Relaxed structures from a DFT study of the etch step (*O)3Si(OH) + HF(g) + HF(g) → (*O)2SiF(OH) + *OH + HF(g) (HF breaking the Si-O back bond, with a second HF as the proton's relay) on amorphous SiO2 with 4.1 OH per nm²

They can include metastable forms and reference structures, such as a clean host or a free molecule. Learned potentials proposed many of the starting structures, and made any amorphous part.

A slab (F2H14O60Si29), relaxed in r2SCAN+rVV10 with the first 34 atoms held:
105
Lattice="12.0481 0 0 -0.1842 12.0409 0 0 0 25" pbc="T T F"
H 6.495 8.504 6
H 1.397 2.37 6.221
H 5.891 4.253 6.189
H 11.44 11.547 6.235
O 0.269 11.591 6.618
O 0.771 2.226 6.933
O 8.161 3.645 7.092
H 10.633 4.226 7.212
Si 6.606 3.958 7.436
Si 6.571 8.685 7.449
Si 0.771 0.764 7.654
O 7.192 10.182 7.744
H 2.94 4.14 7.884
Si 9.444 3.98 8.027
O 5.941 2.668 8.148
O 7.549 7.546 8.092
O 5.076 8.57 8.086
O 2.237 0.405 8.21
O 6.488 5.182 8.481
O 9.145 0.083 8.704
O 11.695 0.874 8.784
O 9.067 5.368 8.81
O 3.884 10.753 8.875
O 9.703 2.679 8.951
Si 7.654 6.183 8.968
Si 7.948 10.878 9.001
Si 3.326 0.06 9.347
Si 10.2 1.178 9.301
Si 4.285 9.267 9.312
O 8.806 9.659 9.647
O 2.968 8.441 9.835
O 6.863 11.426 10.101
O 5.329 9.28 10.562
O 2.308 11.819 10.685
Si 3.034 4.306 9.325
O 3.052 5.902 9.44
O 4.47 1.165 9.66
Si 5.374 2.509 9.672
O 4.387 3.74 9.994
O 1.811 3.637 10.162
O 7.318 6.417 10.535
Si 2.868 7.016 10.565
O 6.532 2.619 10.813
O 10.369 1.107 10.901
Si 9.201 9.47 11.214
O 1.422 6.722 11.26
O 11.729 3.305 11.548
O 10.69 9.988 11.496
O 4.136 7.031 11.584
Si 1.29 3.3 11.651
O 9.006 7.953 11.703
Si 7.116 11.492 11.707
O 9.045 3.188 11.766
Si 10.452 2.374 11.915
Si 4.967 8.407 11.915
O 7.982 0.863 12.026
Si 7.617 2.434 12.014
Si 7.659 7.081 11.964
Si 2.011 0.271 12.145
O 8.183 10.358 12.098
O 1.943 1.917 12.21
O 0.336 11.779 12.374
O 6.413 8.001 12.484
O 1.721 4.546 12.691
Si 1.178 6.13 12.749
O 5.876 11.331 12.731
O 3.971 9.264 12.846
Si 11.422 10.571 12.814
O 7.94 6.051 13.168
O 2.772 11.629 13.27
O 10.744 1.844 13.4
O 11.728 6.108 13.361
O 0.231 9.312 13.363
O 7.149 2.759 13.524
O 1.972 7.182 13.698
O 10.351 11.223 13.86
H 2.47 3.987 13.989
Si 3.383 10.283 13.961
Si 1.176 8.461 14.374
Si 5.973 11.288 14.386
Si 10.345 0.698 14.478
H 8.055 10.477 14.604
Si 8.242 6.482 14.725
O 9.714 7.201 14.725
O 8.792 0.968 14.823
F 2.78 3.639 14.829
Si 7.418 1.864 14.887
Si 11.194 6.596 14.853
O 2.293 9.499 14.88
O 7.149 10.269 14.863
O 4.589 10.684 14.934
O 6.265 0.736 14.956
H 7.065 8.383 15.132
O 7.12 7.438 15.343
O 0.166 7.742 15.418
O 8.346 5.14 15.635
O 11.33 0.765 15.744
H 1.566 3.32 15.658
O 11.076 5.334 15.859
H 11.728 1.604 16.004
H 11.768 4.664 15.978
H 9.251 4.979 15.958
F 0.711 3.228 16.091
H 7.549 3.724 16.073
O 7.332 2.777 16.187

A slab (F2H14O60Si29), relaxed in r2SCAN+rVV10 with the first 34 atoms held:
105
Lattice="12.0481 0 0 -0.1842 12.0409 0 0 0 25" pbc="T T F"
H 6.495 8.504 6
H 1.397 2.37 6.221
H 5.891 4.253 6.189
H 11.44 11.547 6.235
O 0.269 11.591 6.618
O 0.771 2.226 6.933
O 8.161 3.645 7.092
H 10.633 4.226 7.212
Si 6.606 3.958 7.436
Si 6.571 8.685 7.449
Si 0.771 0.764 7.654
O 7.192 10.182 7.744
H 2.94 4.14 7.884
Si 9.444 3.98 8.027
O 5.941 2.668 8.148
O 7.549 7.546 8.092
O 5.076 8.57 8.086
O 2.237 0.405 8.21
O 6.488 5.182 8.481
O 9.145 0.083 8.704
O 11.695 0.874 8.784
O 9.067 5.368 8.81
O 3.884 10.753 8.875
O 9.703 2.679 8.951
Si 7.654 6.183 8.968
Si 7.948 10.878 9.001
Si 3.326 0.06 9.347
Si 10.2 1.178 9.301
Si 4.285 9.267 9.312
O 8.806 9.659 9.647
O 2.968 8.441 9.835
O 6.863 11.426 10.101
O 5.329 9.28 10.562
O 2.308 11.819 10.685
Si 3.014 4.295 9.328
O 3.012 5.892 9.452
O 4.468 1.166 9.658
Si 5.363 2.515 9.669
O 4.382 3.749 9.986
O 1.804 3.598 10.154
O 7.328 6.417 10.54
Si 2.851 7.018 10.565
O 6.518 2.625 10.813
O 10.346 1.097 10.903
Si 9.202 9.481 11.214
O 1.4 6.783 11.262
O 11.719 3.283 11.534
O 10.691 9.994 11.5
O 4.131 7.025 11.574
O 9.027 3.191 11.75
Si 1.286 3.308 11.662
O 9.008 7.965 11.716
Si 7.108 11.486 11.71
Si 10.436 2.376 11.905
Si 4.956 8.4 11.908
O 7.952 0.865 12.042
Si 7.602 2.438 12.01
Si 7.66 7.095 11.962
Si 2.009 0.28 12.141
O 8.184 10.363 12.096
O 1.936 1.915 12.214
O 0.339 11.772 12.373
O 6.402 7.99 12.49
O 1.672 4.571 12.645
Si 1.164 6.122 12.725
O 5.868 11.301 12.733
O 3.958 9.252 12.842
Si 11.413 10.583 12.821
O 7.968 6.075 13.18
O 11.686 6.127 13.32
O 2.762 11.62 13.265
O 10.69 1.872 13.406
O 0.172 9.307 13.412
O 7.142 2.776 13.524
O 1.928 7.173 13.706
O 10.355 11.257 13.862
Si 3.363 10.271 13.952
Si 1.151 8.454 14.387
Si 5.946 11.28 14.387
Si 10.312 0.725 14.481
Si 8.213 6.475 14.74
O 8.751 0.957 14.829
Si 11.216 6.546 14.827
O 9.718 7.194 14.825
O 6.228 0.737 14.934
Si 7.384 1.862 14.877
O 2.281 9.483 14.873
O 7.104 10.261 14.905
O 4.563 10.674 14.93
H 8.018 10.56 14.962
H 7.043 8.41 15.118
O 7.141 7.473 15.366
O 0.146 7.699 15.434
H 9.67 8.552 15.612
O 8.303 5.14 15.651
O 11.254 0.947 15.764
H 11.739 4.538 15.784
O 11.085 5.241 15.787
H 9.201 4.924 15.949
H 7.473 3.71 16.085
F 9.638 9.391 16.088
H 11.654 0.16 16.163
O 7.281 2.761 16.188
H 11.075 10.001 16.356
F -0.147 10.463 16.427

A slab (F2H14O60Si29), relaxed in r2SCAN+rVV10 with the first 34 atoms held:
105
Lattice="12.0481 0 0 -0.1842 12.0409 0 0 0 25" pbc="T T F"
H 6.495 8.504 6
H 1.397 2.37 6.221
H 5.891 4.253 6.189
H 11.44 11.547 6.235
O 0.269 11.591 6.618
O 0.771 2.226 6.933
O 8.161 3.645 7.092
H 10.633 4.226 7.212
Si 6.606 3.958 7.436
Si 6.571 8.685 7.449
Si 0.771 0.764 7.654
O 7.192 10.182 7.744
H 2.94 4.14 7.884
Si 9.444 3.98 8.027
O 5.941 2.668 8.148
O 7.549 7.546 8.092
O 5.076 8.57 8.086
O 2.237 0.405 8.21
O 6.488 5.182 8.481
O 9.145 0.083 8.704
O 11.695 0.874 8.784
O 9.067 5.368 8.81
O 3.884 10.753 8.875
O 9.703 2.679 8.951
Si 7.654 6.183 8.968
Si 7.948 10.878 9.001
Si 3.326 0.06 9.347
Si 10.2 1.178 9.301
Si 4.285 9.267 9.312
O 8.806 9.659 9.647
O 2.968 8.441 9.835
O 6.863 11.426 10.101
O 5.329 9.28 10.562
O 2.308 11.819 10.685
Si 3.014 4.293 9.329
O 3.015 5.89 9.456
O 4.47 1.164 9.66
Si 5.366 2.514 9.669
O 4.379 3.743 9.988
O 1.8 3.602 10.155
O 7.323 6.418 10.539
Si 2.861 7.019 10.567
O 6.529 2.633 10.804
O 10.347 1.091 10.902
Si 9.203 9.472 11.211
O 1.415 6.789 11.275
O 10.694 9.989 11.486
O 11.722 3.273 11.551
O 4.137 7.028 11.578
Si 1.288 3.304 11.663
O 9.011 7.955 11.707
Si 7.111 11.476 11.715
O 9.039 3.174 11.786
Si 10.446 2.352 11.922
Si 4.961 8.406 11.911
O 7.944 0.861 12.035
Si 7.6 2.434 12.01
Si 7.659 7.092 11.965
Si 2.01 0.283 12.137
O 8.195 10.361 12.092
O 1.948 1.916 12.213
O 0.339 11.778 12.355
O 6.408 8.005 12.488
O 1.679 4.564 12.65
Si 1.179 6.112 12.728
O 3.951 9.251 12.844
Si 11.421 10.582 12.799
O 5.886 11.279 12.758
O 7.943 6.076 13.186
O 11.705 6.147 13.319
O 2.76 11.627 13.266
O 10.731 1.821 13.41
O 0.219 9.306 13.351
O 7.11 2.769 13.514
O 1.946 7.151 13.73
Si 3.372 10.285 13.95
O 10.391 11.229 13.878
Si 1.18 8.461 14.335
Si 5.963 11.278 14.414
Si 10.291 0.692 14.484
Si 8.216 6.51 14.742
O 8.729 0.949 14.786
Si 11.18 6.573 14.802
O 9.711 7.194 14.779
Si 7.374 1.864 14.867
O 2.277 9.497 14.873
O 7.135 10.282 14.923
O 4.562 10.681 14.936
O 6.217 0.74 14.96
H 7.073 8.44 15.111
O 7.122 7.498 15.352
O 0.129 7.765 15.411
H 7.895 10.608 15.428
O 8.287 5.173 15.666
O 11.218 0.966 15.782
H 11.793 4.605 15.787
O 11.132 5.3 15.811
H 9.177 4.967 15.987
H 7.494 3.726 16.055
O 7.315 2.775 16.174
H 11.477 8.627 16.498
H 10.968 0.483 16.574
F 9.282 10.818 16.605
H 9.903 10.113 16.78
F 11.032 9.157 17.172

A slab (F2H14O60Si29), relaxed in r2SCAN+rVV10 with the first 34 atoms held:
105
Lattice="12.0481 0 0 -0.1842 12.0409 0 0 0 25" pbc="T T F"
H 6.495 8.504 6
H 1.397 2.37 6.221
H 5.891 4.253 6.189
H 11.44 11.547 6.235
O 0.269 11.591 6.618
O 0.771 2.226 6.933
O 8.161 3.645 7.092
H 10.633 4.226 7.212
Si 6.606 3.958 7.436
Si 6.571 8.685 7.449
Si 0.771 0.764 7.654
O 7.192 10.182 7.744
H 2.94 4.14 7.884
Si 9.444 3.98 8.027
O 5.941 2.668 8.148
O 7.549 7.546 8.092
O 5.076 8.57 8.086
O 2.237 0.405 8.21
O 6.488 5.182 8.481
O 9.145 0.083 8.704
O 11.695 0.874 8.784
O 9.067 5.368 8.81
O 3.884 10.753 8.875
O 9.703 2.679 8.951
Si 7.654 6.183 8.968
Si 7.948 10.878 9.001
Si 3.326 0.06 9.347
Si 10.2 1.178 9.301
Si 4.285 9.267 9.312
O 8.806 9.659 9.647
O 2.968 8.441 9.835
O 6.863 11.426 10.101
O 5.329 9.28 10.562
O 2.308 11.819 10.685
Si 3.014 4.293 9.329
O 3.008 5.89 9.461
O 4.47 1.166 9.66
Si 5.365 2.516 9.668
O 4.384 3.749 9.986
O 1.808 3.587 10.153
O 7.333 6.405 10.546
Si 2.854 7.02 10.571
O 6.53 2.632 10.804
O 10.355 1.093 10.901
Si 9.19 9.471 11.217
O 1.413 6.795 11.284
O 10.682 9.985 11.494
O 11.734 3.274 11.552
O 4.133 7.03 11.579
O 9.051 3.19 11.748
Si 1.3 3.306 11.668
O 8.998 7.958 11.722
Si 7.108 11.497 11.706
Si 10.453 2.363 11.909
Si 4.959 8.404 11.911
O 7.968 0.871 12.023
Si 7.62 2.445 11.992
Si 7.654 7.08 11.975
Si 2.008 0.28 12.14
O 8.176 10.364 12.1
O 1.951 1.912 12.219
O 0.332 11.78 12.359
O 6.406 8 12.481
O 1.697 4.569 12.639
Si 1.181 6.112 12.739
O 5.863 11.349 12.731
Si 11.432 10.566 12.798
O 3.969 9.258 12.855
O 7.924 6.079 13.218
O 11.704 6.153 13.308
O 0.243 9.306 13.343
O 2.755 11.618 13.268
O 10.704 1.826 13.402
O 7.166 2.783 13.507
O 1.95 7.153 13.737
O 10.385 11.205 13.877
Si 3.372 10.281 13.959
Si 1.178 8.455 14.353
Si 5.938 11.342 14.384
Si 10.313 0.675 14.465
O 8.744 0.895 14.785
Si 11.196 6.535 14.809
Si 8.191 6.589 14.751
O 9.722 7.165 14.791
H 8.042 10.695 14.762
O 6.213 0.8 14.941
Si 7.421 1.871 14.854
O 2.286 9.491 14.885
O 7.144 10.372 14.896
O 4.572 10.705 14.934
H 7.166 8.624 15.081
O 7.167 7.677 15.308
O 0.12 7.769 15.412
O 11.347 5.225 15.733
O 11.248 0.758 15.777
O 8.105 5.303 15.752
H 7.597 3.75 15.981
O 7.46 2.795 16.149
H 11.256 1.566 16.292
H 10.898 5.255 16.588
H 8.368 5.543 16.653
H 11.543 8.229 16.789
F 11.047 8.317 17.611
F 9.787 6.186 17.871
H 10.205 7.048 17.855

A slab (FH13O60Si29), relaxed in r2SCAN+rVV10 with the first 34 atoms held:
103
Lattice="12.0481 0 0 -0.1842 12.0409 0 0 0 25" pbc="T T F"
H 6.495 8.504 6
H 1.397 2.37 6.221
H 5.891 4.253 6.189
H 11.44 11.547 6.235
O 0.269 11.591 6.618
O 0.771 2.226 6.933
O 8.161 3.645 7.092
H 10.633 4.226 7.212
Si 6.606 3.958 7.436
Si 6.571 8.685 7.449
Si 0.771 0.764 7.654
O 7.192 10.182 7.744
H 2.94 4.14 7.884
Si 9.444 3.98 8.027
O 5.941 2.668 8.148
O 7.549 7.546 8.092
O 5.076 8.57 8.086
O 2.237 0.405 8.21
O 6.488 5.182 8.481
O 9.145 0.083 8.704
O 11.695 0.874 8.784
O 9.067 5.368 8.81
O 3.884 10.753 8.875
O 9.703 2.679 8.951
Si 7.654 6.183 8.968
Si 7.948 10.878 9.001
Si 3.326 0.06 9.347
Si 10.2 1.178 9.301
Si 4.285 9.267 9.312
O 8.806 9.659 9.647
O 2.968 8.441 9.835
O 6.863 11.426 10.101
O 5.329 9.28 10.562
O 2.308 11.819 10.685
Si 2.988 4.285 9.337
O 2.913 5.874 9.508
O 4.459 1.172 9.654
Si 5.345 2.522 9.657
O 4.377 3.765 9.975
O 1.807 3.539 10.159
O 7.364 6.438 10.54
Si 2.912 7.032 10.602
O 6.502 2.612 10.796
O 10.28 1.036 10.901
Si 9.184 9.494 11.213
O 1.546 6.963 11.434
O 11.686 3.172 11.453
O 4.261 6.984 11.507
O 10.643 10.08 11.478
O 9.001 3.157 11.721
Si 1.239 3.269 11.655
O 9.084 7.96 11.709
Si 7.063 11.469 11.718
Si 10.396 2.322 11.884
Si 5.036 8.367 11.905
Si 7.572 2.431 11.991
Si 7.737 7.068 11.98
Si 1.979 0.254 12.142
O 7.892 0.851 12.102
O 8.125 10.326 12.1
O 1.92 1.895 12.239
H 10.797 6.739 12.195
O 11.328 5.947 12.363
O 0.296 11.784 12.397
O 6.478 7.959 12.506
O 1.483 4.578 12.62
Si 0.876 6.103 12.624
O 5.81 11.286 12.725
Si 11.317 10.637 12.836
O 4 9.15 12.86
O 8.123 5.997 13.106
O 2.709 11.515 13.231
O 10.654 1.864 13.396
O 7.088 2.831 13.488
O -0.04 9.321 13.459
H 10.519 4.656 13.697
Si 3.307 10.163 13.919
O 10.239 11.314 13.856
O 1.166 6.964 13.969
Si 5.863 11.279 14.386
Si 10.231 0.763 14.495
O 9.92 4.585 14.452
Si 8.924 5.864 14.525
Si 0.838 8.465 14.517
O 2.195 9.32 14.747
Si 7.294 1.902 14.814
O 9.738 7.262 14.764
H 7.954 10.434 14.768
O 6.139 0.778 14.889
O 8.693 1.079 14.896
O 4.465 10.672 14.917
O 7.02 10.33 14.967
O 11.204 0.823 15.78
O 7.949 5.668 15.8
O -0.061 8.288 15.848
H 7.57 4.782 15.922
O 7.156 2.96 16.047
Si 10.396 8.028 16.038
F 9.704 9.452 16.093
H 11.277 1.653 16.255
H 7.081 2.595 16.932
O 10.167 7.216 17.409
H 9.347 6.712 17.455

A slab (FH13O60Si29), relaxed in r2SCAN+rVV10 with the first 34 atoms held:
103
Lattice="12.0481 0 0 -0.1842 12.0409 0 0 0 25" pbc="T T F"
H 6.495 8.504 6
H 1.397 2.37 6.221
H 5.891 4.253 6.189
H 11.44 11.547 6.235
O 0.269 11.591 6.618
O 0.771 2.226 6.933
O 8.161 3.645 7.092
H 10.633 4.226 7.212
Si 6.606 3.958 7.436
Si 6.571 8.685 7.449
Si 0.771 0.764 7.654
O 7.192 10.182 7.744
H 2.94 4.14 7.884
Si 9.444 3.98 8.027
O 5.941 2.668 8.148
O 7.549 7.546 8.092
O 5.076 8.57 8.086
O 2.237 0.405 8.21
O 6.488 5.182 8.481
O 9.145 0.083 8.704
O 11.695 0.874 8.784
O 9.067 5.368 8.81
O 3.884 10.753 8.875
O 9.703 2.679 8.951
Si 7.654 6.183 8.968
Si 7.948 10.878 9.001
Si 3.326 0.06 9.347
Si 10.2 1.178 9.301
Si 4.285 9.267 9.312
O 8.806 9.659 9.647
O 2.968 8.441 9.835
O 6.863 11.426 10.101
O 5.329 9.28 10.562
O 2.308 11.819 10.685
Si 2.999 4.292 9.335
O 2.955 5.883 9.491
O 4.462 1.169 9.654
Si 5.351 2.518 9.659
O 4.38 3.758 9.979
O 1.806 3.572 10.162
O 7.373 6.442 10.542
Si 2.9 7.029 10.597
O 6.519 2.614 10.784
O 10.282 1.035 10.902
Si 9.187 9.516 11.215
O 11.692 3.166 11.445
O 1.508 6.921 11.386
O 4.232 6.995 11.53
O 10.642 10.108 11.486
O 9.01 3.164 11.744
Si 1.243 3.279 11.656
O 9.088 7.982 11.715
Si 7.059 11.487 11.715
Si 10.403 2.319 11.885
Si 5.027 8.373 11.907
Si 7.57 2.438 12.001
Si 7.743 7.089 11.971
Si 1.989 0.268 12.143
O 7.905 0.86 12.089
O 8.118 10.336 12.103
O 1.936 1.908 12.227
H 10.779 6.722 12.233
O 0.302 11.809 12.407
O 11.304 5.941 12.455
O 6.471 7.95 12.509
O 1.476 4.578 12.634
Si 0.865 6.1 12.624
O 5.8 11.315 12.711
Si 11.319 10.665 12.846
O 4.008 9.169 12.864
O 8.165 6.031 13.103
O 2.726 11.539 13.23
O 10.663 1.89 13.41
O 7.058 2.847 13.477
O -0.031 9.35 13.462
H 10.217 4.29 13.929
O 1.209 7 13.931
Si 3.324 10.191 13.923
O 10.236 11.343 13.859
Si 5.867 11.324 14.376
Si 10.193 0.791 14.51
Si 0.864 8.49 14.5
H 7.939 10.462 14.515
Si 8.802 5.861 14.581
O 9.657 4.478 14.69
O 2.208 9.354 14.748
O 6.119 0.811 14.878
O 8.66 1.116 14.867
Si 7.258 1.96 14.854
O 7.066 10.383 14.908
O 4.488 10.681 14.919
O 9.735 7.141 14.973
O 7.642 5.634 15.702
O 11.141 0.843 15.813
O -0.019 8.284 15.835
O 7.113 2.898 16.138
H 7.238 3.855 16.054
H 7.206 6.393 16.095
H 10.962 5.093 16.228
Si 10.799 7.304 16.214
H 10.908 1.425 16.537
O 11.344 5.858 16.674
F 10.038 8.003 17.399

A slab (FH13O60Si29), relaxed in r2SCAN+rVV10 with the first 34 atoms held:
103
Lattice="12.0481 0 0 -0.1842 12.0409 0 0 0 25" pbc="T T F"
H 6.495 8.504 6
H 1.397 2.37 6.221
H 5.891 4.253 6.189
H 11.44 11.547 6.235
O 0.269 11.591 6.618
O 0.771 2.226 6.933
O 8.161 3.645 7.092
H 10.633 4.226 7.212
Si 6.606 3.958 7.436
Si 6.571 8.685 7.449
Si 0.771 0.764 7.654
O 7.192 10.182 7.744
H 2.94 4.14 7.884
Si 9.444 3.98 8.027
O 5.941 2.668 8.148
O 7.549 7.546 8.092
O 5.076 8.57 8.086
O 2.237 0.405 8.21
O 6.488 5.182 8.481
O 9.145 0.083 8.704
O 11.695 0.874 8.784
O 9.067 5.368 8.81
O 3.884 10.753 8.875
O 9.703 2.679 8.951
Si 7.654 6.183 8.968
Si 7.948 10.878 9.001
Si 3.326 0.06 9.347
Si 10.2 1.178 9.301
Si 4.285 9.267 9.312
O 8.806 9.659 9.647
O 2.968 8.441 9.835
O 6.863 11.426 10.101
O 5.329 9.28 10.562
O 2.308 11.819 10.685
Si 2.985 4.282 9.338
O 2.888 5.869 9.518
O 4.457 1.174 9.655
Si 5.347 2.524 9.66
O 4.381 3.771 9.971
O 1.812 3.518 10.154
O 7.38 6.41 10.556
Si 2.895 7.032 10.608
O 6.505 2.61 10.798
O 10.29 1.054 10.905
Si 9.198 9.498 11.206
O 11.695 3.172 11.456
O 1.539 6.975 11.455
O 4.257 6.978 11.501
O 10.663 10.074 11.466
Si 1.244 3.271 11.656
O 9.088 7.965 11.7
Si 7.076 11.469 11.714
O 8.997 3.163 11.754
Si 10.401 2.34 11.899
Si 5.027 8.362 11.89
Si 7.57 2.419 12.001
Si 7.738 7.085 11.974
Si 1.997 0.26 12.146
O 7.918 0.844 12.068
O 8.14 10.326 12.099
O 1.924 1.895 12.244
O 11.323 5.932 12.423
H 10.762 6.713 12.352
O 0.326 11.762 12.425
O 6.477 7.984 12.483
O 1.508 4.583 12.604
Si 0.864 6.093 12.637
O 5.829 11.291 12.732
O 3.993 9.15 12.838
Si 11.332 10.62 12.83
O 8.122 6.126 13.216
O 2.754 11.539 13.23
O 10.659 1.867 13.415
O 7.063 2.772 13.495
O -0.044 9.297 13.467
O 10.243 11.283 13.847
Si 3.329 10.173 13.902
O 1.193 6.957 13.984
Si 5.874 11.275 14.389
Si 10.219 0.745 14.479
Si 0.881 8.463 14.5
O 2.212 9.345 14.731
H 7.972 10.546 14.734
O 8.663 0.98 14.832
Si 8.368 6.56 14.769
O 6.138 0.743 14.939
Si 7.291 1.879 14.858
O 9.748 7.457 14.868
O 7.061 10.291 14.919
O 4.5 10.619 14.914
H 7.032 8.338 15.193
O 7.151 7.398 15.405
O 8.575 5.185 15.622
O 11.176 0.92 15.771
O 0.036 8.328 15.881
H 7.567 3.737 15.993
O 7.209 2.842 16.131
Si 10.515 8.071 16.147
H 9.085 5.32 16.431
H 11.108 0.265 16.468
F 9.884 9.481 16.512
O 10.267 7.018 17.358
H 10.7 7.142 18.203

A slab (FH13O60Si29), relaxed in r2SCAN+rVV10 with the first 34 atoms held:
103
Lattice="12.0481 0 0 -0.1842 12.0409 0 0 0 25" pbc="T T F"
H 6.495 8.504 6
H 1.397 2.37 6.221
H 5.891 4.253 6.189
H 11.44 11.547 6.235
O 0.269 11.591 6.618
O 0.771 2.226 6.933
O 8.161 3.645 7.092
H 10.633 4.226 7.212
Si 6.606 3.958 7.436
Si 6.571 8.685 7.449
Si 0.771 0.764 7.654
O 7.192 10.182 7.744
H 2.94 4.14 7.884
Si 9.444 3.98 8.027
O 5.941 2.668 8.148
O 7.549 7.546 8.092
O 5.076 8.57 8.086
O 2.237 0.405 8.21
O 6.488 5.182 8.481
O 9.145 0.083 8.704
O 11.695 0.874 8.784
O 9.067 5.368 8.81
O 3.884 10.753 8.875
O 9.703 2.679 8.951
Si 7.654 6.183 8.968
Si 7.948 10.878 9.001
Si 3.326 0.06 9.347
Si 10.2 1.178 9.301
Si 4.285 9.267 9.312
O 8.806 9.659 9.647
O 2.968 8.441 9.835
O 6.863 11.426 10.101
O 5.329 9.28 10.562
O 2.308 11.819 10.685
Si 2.988 4.277 9.339
O 2.9 5.867 9.514
O 4.463 1.17 9.655
Si 5.355 2.52 9.662
O 4.378 3.759 9.979
O 1.801 3.525 10.154
O 7.359 6.422 10.544
Si 2.901 7.03 10.603
O 6.529 2.614 10.783
O 10.323 1.07 10.904
Si 9.181 9.485 11.209
O 1.535 6.952 11.44
O 10.641 10.08 11.44
O 11.698 3.236 11.511
O 4.25 6.983 11.508
Si 1.272 3.271 11.67
O 9.05 7.967 11.704
Si 7.07 11.486 11.71
O 9.024 3.163 11.773
H 11.013 5.428 11.772
Si 10.425 2.326 11.928
Si 5.026 8.366 11.902
Si 7.582 2.426 12.001
Si 7.728 7.069 11.979
Si 1.985 0.249 12.145
O 7.939 0.85 12.056
O 8.108 10.313 12.104
O 1.931 1.89 12.242
O 0.298 11.791 12.373
O 11.348 5.941 12.515
O 6.464 7.958 12.514
O 1.587 4.582 12.61
Si 0.917 6.085 12.656
O 5.812 11.324 12.715
Si 11.312 10.645 12.795
O 3.993 9.152 12.854
O 8.106 6.013 13.127
O 2.711 11.513 13.239
O 10.712 1.857 13.43
O -0.019 9.346 13.424
O 7.041 2.782 13.477
O 10.2 11.309 13.77
Si 3.31 10.161 13.927
H 10.631 4.84 14.007
O 1.152 6.969 13.99
H 7.668 10.061 14.057
Si 5.876 11.297 14.376
Si 10.214 0.735 14.488
Si 0.821 8.487 14.501
O 9.905 4.747 14.638
Si 8.856 5.972 14.57
O 8.683 1.081 14.841
O 2.192 9.319 14.751
O 7.15 10.371 14.814
Si 7.287 1.917 14.862
O 9.563 7.419 14.86
O 4.494 10.649 14.909
O 6.156 0.752 14.951
O 7.709 5.666 15.696
O 11.178 0.807 15.778
O -0.117 8.347 15.813
H 7.29 3.852 15.957
Si 10.33 8.221 16.047
H 8.807 9.889 15.988
O 7.154 2.903 16.111
O 9.722 9.701 16.243
H 11.108 0.086 16.408
H 7.918 5.933 16.596
F 10.127 7.364 17.363

A slab (FH13O60Si29), relaxed in r2SCAN+rVV10 with the first 34 atoms held:
103
Lattice="12.0481 0 0 -0.1842 12.0409 0 0 0 25" pbc="T T F"
H 6.495 8.504 6
H 1.397 2.37 6.221
H 5.891 4.253 6.189
H 11.44 11.547 6.235
O 0.269 11.591 6.618
O 0.771 2.226 6.933
O 8.161 3.645 7.092
H 10.633 4.226 7.212
Si 6.606 3.958 7.436
Si 6.571 8.685 7.449
Si 0.771 0.764 7.654
O 7.192 10.182 7.744
H 2.94 4.14 7.884
Si 9.444 3.98 8.027
O 5.941 2.668 8.148
O 7.549 7.546 8.092
O 5.076 8.57 8.086
O 2.237 0.405 8.21
O 6.488 5.182 8.481
O 9.145 0.083 8.704
O 11.695 0.874 8.784
O 9.067 5.368 8.81
O 3.884 10.753 8.875
O 9.703 2.679 8.951
Si 7.654 6.183 8.968
Si 7.948 10.878 9.001
Si 3.326 0.06 9.347
Si 10.2 1.178 9.301
Si 4.285 9.267 9.312
O 8.806 9.659 9.647
O 2.968 8.441 9.835
O 6.863 11.426 10.101
O 5.329 9.28 10.562
O 2.308 11.819 10.685
Si 2.988 4.277 9.339
O 2.905 5.867 9.511
O 4.464 1.17 9.656
Si 5.357 2.52 9.664
O 4.378 3.758 9.979
O 1.8 3.527 10.153
O 7.361 6.428 10.543
Si 2.895 7.029 10.602
O 6.527 2.619 10.79
O 10.322 1.07 10.904
Si 9.188 9.492 11.207
O 1.522 6.94 11.43
O 10.649 10.086 11.43
O 11.699 3.234 11.516
O 4.242 6.984 11.512
Si 1.275 3.27 11.67
O 9.057 7.975 11.703
Si 7.071 11.486 11.71
O 9.025 3.161 11.782
H 10.998 5.407 11.829
Si 10.426 2.323 11.932
Si 5.023 8.366 11.901
Si 7.581 2.427 12.011
Si 7.735 7.077 11.975
Si 1.99 0.25 12.146
O 7.934 0.851 12.057
O 8.114 10.319 12.104
O 1.937 1.891 12.242
O 0.303 11.795 12.375
O 6.462 7.954 12.516
O 1.594 4.578 12.611
O 11.348 5.929 12.56
Si 0.919 6.08 12.661
O 5.813 11.315 12.714
Si 11.321 10.641 12.788
O 3.992 9.15 12.856
O 8.12 6.026 13.121
O 2.718 11.516 13.24
O 10.717 1.851 13.433
O -0.005 9.339 13.402
O 7.046 2.779 13.491
O 10.207 11.299 13.765
Si 3.31 10.162 13.929
O 1.179 6.971 13.985
H 10.605 4.784 14.095
H 7.697 10.088 14.061
Si 5.878 11.286 14.374
Si 10.219 0.723 14.486
Si 0.823 8.485 14.493
Si 8.828 5.946 14.589
O 9.845 4.7 14.684
O 8.685 1.061 14.83
O 2.191 9.324 14.754
O 7.143 10.347 14.813
O 6.157 0.741 14.947
Si 7.292 1.903 14.871
O 9.533 7.385 14.91
O 4.497 10.64 14.912
O 7.705 5.573 15.714
O 11.18 0.792 15.778
H 6.935 6.135 15.813
O -0.126 8.337 15.791
H 8.8 9.868 16.002
O 7.154 2.851 16.145
H 7.394 3.789 16.072
Si 10.328 8.202 16.073
O 9.721 9.689 16.238
H 11.103 0.07 16.407
F 10.191 7.392 17.415
